Relaxed crystal structures

BaCaO2 (R-3m), relaxed in r2SCANh:
{"group": "R-3m", "cell": {"a": 3.627, "c": 18.134}, "sites": [["Ba", "3a", 0, 0, 0], ["Ca", "3b", 0, 0, 0.5], ["O", "6c", 0, 0, 0.24]]}
